Relaxed structures: Cu3Sb with Bi on 2 of 6 Sb sites

The cell and atoms relaxed within their starting symmetry. The learned potential PET-MAD chose the sites of any additives.

The crystal (Bi2Cu18Sb4), relaxed in r2SCAN:
{"group": "P-1", "cell": {"a": 6.806, "b": 6.847, "c": 8.648, "alpha": 79.14, "beta": 79.49, "gamma": 67.94}, "sites": [["Bi", "2i", 0.4047, 0.7968, 0.4466], ["Cu", "2i", 0.0058, 0.8834, 0.6406], ["Cu", "2i", 0.1356, 0.8039, 0.1882], ["Cu", "2i", 0.1385, 0.1788, 0.0612], ["Cu", "2i", 0.1631, 0.1703, 0.5778], ["Cu", "2i", 0.1769, 0.5293, 0.4514], ["Cu", "2i", 0.2974, 0.4769, 0.023], ["Cu", "2i", 0.3219, 0.2147, 0.2784], ["Cu", "2i", 0.4859, 0.502, 0.2387], ["Cu", "2i", 0.493, 0.8685, 0.1173], ["Sb", "2i", 0.0731, 0.473, 0.7746], ["Sb", "2i", 0.2789, 0.869, 0.8721]]}
